Relaxed structures from a DFT study of the Σ11 (77-1)/(-5-57)[1-10] asymmetric tilt grain boundary in diamond-cubic C

They can include metastable forms and reference structures, such as a clean host or a free molecule. Learned potentials proposed many of the starting structures, and made any amorphous part.

One form of the boundary (C116), relaxed in r2SCAN:
116
Lattice="2.5173 0 0 -1.2587 12.5235 0 -0.2026 -4.2625 21.1046" pbc="T T T"
C 1.261 7.594 0.197
C 0.004 8.478 0.321
C 1.251 11.134 0.59
C -0.014 12.021 0.62
C -0.008 2.15 0.729
C 1.26 3.03 0.816
C 0.022 5.697 1.174
C 1.286 6.568 1.317
C 0.009 9.217 1.688
C 1.252 10.113 1.8
C 1.213 0.275 1.921
C -0.056 1.177 1.927
C 1.266 3.811 2.124
C 0.052 4.661 2.265
C 1.334 7.265 2.714
C 0.04 8.171 2.83
C -0.111 2.036 3.176
C 1.219 10.887 3.179
C -0.055 11.789 3.193
C 1.127 2.899 3.292
C 0.255 5.239 3.675
C 1.424 6.116 3.846
C -0.009 8.893 4.209
C -0.12 1.12 4.292
C 1.152 0.245 4.354
C 1.23 9.8 4.401
C 0.874 3.833 4.581
C 1.279 6.833 5.164
C -0.001 7.733 5.225
C -0.28 3.48 5.452
C -0.189 1.947 5.561
C 1.135 -0.049 5.846
C 1.185 10.314 6.04
C 1.097 1.435 6.232
C -0.111 -0.702 6.375
C -0.049 8.253 6.626
C 1.202 6.207 6.713
C -0.072 9.74 6.724
C -0.152 3.939 7.037
C 1.201 7.648 7.237
C -0.083 5.491 7.271
C 1.125 1.775 7.644
C 1.119 3.323 7.75
C -0.111 -0.396 7.929
C -0.126 1.146 8.242
C -0.088 10.016 8.267
C 1.153 -1.006 8.555
C 1.182 7.863 8.69
C -0.086 5.714 8.92
C 1.171 9.385 8.904
C 1.14 3.576 9.313
C -0.08 7.223 9.27
C 1.167 5.079 9.567
C -0.121 1.408 9.727
C -0.117 2.935 9.966
C 1.149 -0.74 10.073
C 1.139 0.789 10.339
C 1.164 9.638 10.413
C -0.108 -1.377 10.692
C -0.083 7.472 10.765
C -0.093 9.001 11.032
C 1.174 5.326 11.139
C 1.177 6.853 11.378
C -0.111 3.182 11.538
C 1.136 1.038 11.834
C -0.084 4.685 11.792
C -0.115 -1.124 12.201
C 1.142 2.547 12.184
C -0.126 0.398 12.414
C -0.097 9.268 12.549
C 1.144 -1.755 12.837
C 1.182 7.115 12.862
C 1.167 8.657 13.176
C -0.063 4.938 13.355
C -0.069 6.486 13.46
C 1.139 2.77 13.833
C -0.145 0.613 13.868
C 1.208 4.322 14.068
C 1.128 -1.479 14.381
C -0.146 2.054 14.392
C 1.105 0.008 14.479
C 1.167 8.963 14.729
C -0.041 6.826 14.873
C -0.129 -2.053 15.064
C -0.079 8.31 15.259
C 1.245 6.314 15.543
C 1.336 4.781 15.652
C 1.057 0.528 15.88
C -0.223 1.428 15.94
C 0.182 4.428 16.523
C -0.174 -1.539 16.704
C 1.176 7.141 16.813
C -0.096 8.016 16.751
C 1.065 -0.632 16.895
C -0.368 2.145 17.259
C 0.801 3.022 17.429
C -0.071 5.362 17.813
C 1.111 -3.528 17.911
C -0.163 -2.626 17.925
C 1.167 6.225 17.929
C 1.016 0.09 18.275
C -0.278 0.996 18.39
C 1.004 3.6 18.84
C -0.21 4.45 18.981
C 1.112 7.084 19.178
C -0.157 7.986 19.183
C -0.196 -1.852 19.305
C 1.047 -0.956 19.416
C -0.23 1.693 19.787
C 1.034 2.564 19.93
C -0.204 5.231 20.288
C 1.064 6.111 20.375
C 1.07 -3.76 20.485
C -0.195 -2.873 20.515
C 1.053 -0.217 20.784
C -0.205 0.667 20.907

One form of the boundary (C232), relaxed in r2SCAN:
232
Lattice="5.0347 0 -0.0002 -1.2587 12.5235 0.001 -1.3983 -6.3838 21.3029" pbc="T T T"
C 1.89 1.317 0.082
C 4.412 1.321 0.089
C 0.637 2.205 0.131
C 3.153 2.206 0.122
C 1.896 4.882 0.392
C 4.418 4.87 0.415
C 0.638 5.75 0.554
C 3.163 5.746 0.559
C -0.626 8.4 0.961
C 1.893 8.395 0.971
C 0.626 9.294 1.049
C 3.144 9.293 1.045
C -0.663 11.984 1.234
C 1.862 11.979 1.234
C 1.855 0.333 1.3
C 4.358 0.367 1.326
C 0.636 2.971 1.424
C 3.142 2.978 1.413
C 4.44 3.833 1.542
C 1.92 3.861 1.482
C 0.679 6.467 1.962
C 3.201 6.465 1.965
C -0.601 7.344 2.118
C 1.916 7.346 2.122
C 0.605 10.054 2.377
C 3.127 10.054 2.375
C -0.662 10.985 2.419
C 1.861 10.982 2.422
C 1.811 1.137 2.608
C 4.303 1.224 2.699
C 0.553 2.016 2.661
C 2.979 2.118 2.653
C 2.071 4.521 2.841
C -0.455 4.509 2.875
C 0.741 5.374 3.048
C 3.266 5.376 3.064
C -0.641 8.043 3.538
C 1.877 8.06 3.538
C 2.331 3.21 3.642
C 0.606 8.96 3.586
C 3.129 8.96 3.585
C 0.575 -0.682 3.72
C 3.095 -0.688 3.723
C 0.807 2.967 3.741
C 1.831 0.213 3.85
C 4.335 0.235 3.878
C 0.665 5.959 4.486
C 3.11 5.953 4.493
C 1.877 6.898 4.706
C -0.642 6.793 4.776
C 0.583 9.879 4.771
C 3.103 9.877 4.77
C -0.682 10.78 4.762
C 1.837 10.775 4.763
C 0.55 3.203 5.144
C 2.91 3.278 5.075
C 4.319 0.972 5.417
C 0.973 4.756 5.439
C 2.664 4.752 5.45
C 1.812 0.958 5.461
C -0.766 2.602 5.633
C 1.778 2.517 5.78
C 0.562 -1.087 6.104
C 3.086 -1.091 6.106
C 0.549 0.418 6.146
C 3.075 0.413 6.149
C 0.572 9.421 6.246
C 3.093 9.419 6.246
C -0.673 7.184 6.405
C 1.843 7.222 6.405
C 1.824 -1.655 6.737
C 4.344 -1.659 6.738
C -0.685 8.717 6.757
C 1.832 8.73 6.763
C 0.604 5.032 6.888
C 3.03 5.033 6.893
C 0.584 6.568 7.075
C 3.083 6.568 7.075
C -0.734 2.856 7.225
C 1.801 2.832 7.296
C -0.706 4.39 7.461
C 1.813 4.383 7.584
C 0.548 0.725 7.686
C 3.075 0.723 7.687
C 0.535 2.233 7.912
C 3.067 2.233 7.918
C 1.82 -1.413 8.17
C 4.338 -1.415 8.171
C 1.814 0.107 8.349
C -0.692 8.95 8.336
C 1.824 8.955 8.339
C -0.704 0.104 8.351
C 0.57 6.811 8.636
C 3.083 6.811 8.637
C 0.562 -2.058 8.738
C 3.079 -2.055 8.741
C 0.565 8.322 8.941
C 3.082 8.323 8.942
C -0.699 4.644 9.021
C 1.817 4.638 9.07
C -0.694 6.168 9.264
C 1.823 6.169 9.279
C 0.544 2.499 9.446
C 3.076 2.498 9.443
C 0.553 4.012 9.689
C 3.082 4.013 9.685
C -0.704 0.362 9.866
C 1.815 0.363 9.863
C -0.709 1.874 10.098
C 1.817 1.876 10.091
C 0.558 -1.807 10.235
C 3.075 -1.805 10.238
C 0.555 -0.28 10.495
C 3.072 -0.277 10.5
C 0.561 8.576 10.467
C 3.078 8.576 10.467
C -0.701 -2.435 10.836
C 1.816 -2.435 10.836
C -0.696 6.418 10.803
C 1.821 6.422 10.809
C -0.698 7.946 11.066
C 1.818 7.948 11.069
C 0.559 4.266 11.213
C 3.086 4.268 11.205
C 0.562 5.778 11.44
C 3.081 5.779 11.438
C -0.705 2.128 11.618
C 1.823 2.129 11.614
C -0.7 3.643 11.86
C 1.832 3.643 11.857
C 0.554 -0.027 12.024
C 3.071 -0.026 12.039
C 0.56 1.504 12.233
C 3.076 1.497 12.282
C -0.705 -2.181 12.362
C 1.811 -2.181 12.362
C -0.702 8.196 12.563
C 1.815 8.199 12.565
C -0.706 -0.67 12.667
C 1.807 -0.669 12.667
C 0.552 -2.814 12.965
C 3.069 -2.808 12.968
C 0.563 6.034 12.955
C 3.08 6.037 12.952
C -1.961 7.556 13.133
C 0.557 7.554 13.134
C -0.69 3.909 13.385
C 1.842 3.909 13.391
C -0.698 5.418 13.616
C 1.829 5.417 13.617
C 0.563 1.758 13.72
C 3.083 1.751 13.843
C 0.576 3.309 14.007
C 3.111 3.285 14.079
C -0.706 -0.427 14.228
C 1.793 -0.426 14.229
C -0.654 1.109 14.41
C 1.772 1.11 14.416
C 0.545 -2.588 14.54
C 3.061 -2.575 14.546
C -1.967 7.801 14.565
C 0.553 7.796 14.566
C 0.533 -1.081 14.898
C 3.049 -1.043 14.898
C -0.716 -3.277 15.058
C 1.805 -3.28 15.058
C -0.698 5.729 15.155
C 1.828 5.723 15.157
C -0.71 7.232 15.197
C 1.814 7.228 15.199
C 0.599 3.624 15.524
C 3.142 3.539 15.67
C 0.564 5.183 15.842
C -0.287 1.39 15.853
C 1.403 1.385 15.864
C -1.942 5.169 15.886
C -0.533 2.864 16.228
C 1.826 2.938 16.159
C 0.539 -4.634 16.54
C 3.059 -4.638 16.541
C -0.726 -3.736 16.533
C 1.793 -3.737 16.532
C 3.018 -0.652 16.528
C 0.499 -0.756 16.597
C -0.733 0.189 16.81
C 1.712 0.182 16.818
C -1.958 5.906 17.426
C 0.546 5.928 17.454
C 1.569 3.175 17.562
C -0.718 6.83 17.581
C 1.802 6.824 17.584
C -0.752 -2.818 17.719
C 1.771 -2.818 17.717
C 0.046 2.931 17.661
C 0.499 -1.919 17.765
C 3.017 -1.902 17.765
C -0.889 0.766 18.239
C 1.636 0.767 18.255
C 2.832 1.632 18.429
C 0.306 1.62 18.462
C 1.824 4.125 18.642
C -1.926 4.917 18.604
C -0.603 4.024 18.651
C 0.566 5.004 18.696
C 0.516 -4.841 18.881
C 3.038 -4.844 18.884
C -0.75 -3.912 18.928
C 1.771 -3.913 18.927
C 0.46 -1.204 19.181
C 2.978 -1.203 19.186
C -0.824 -0.324 19.339
C 1.698 -0.326 19.342
C -2.064 2.309 19.761
C 0.457 2.28 19.822
C -0.766 3.163 19.89
C 1.741 3.17 19.879
C -1.981 5.775 19.978
C 0.521 5.808 20.003
C 0.514 -5.838 20.069
C 3.04 -5.843 20.069
C -0.767 -3.152 20.258
C 1.751 -3.153 20.255
C 0.483 -2.253 20.332
C 3.002 -2.259 20.343
C -0.786 0.395 20.745
C 1.738 0.392 20.749
C -2.041 1.272 20.888
C 0.481 1.26 20.912
C -0.777 3.936 21.181
C 1.74 3.936 21.173
C -2.035 4.82 21.215
C 0.487 4.824 21.221
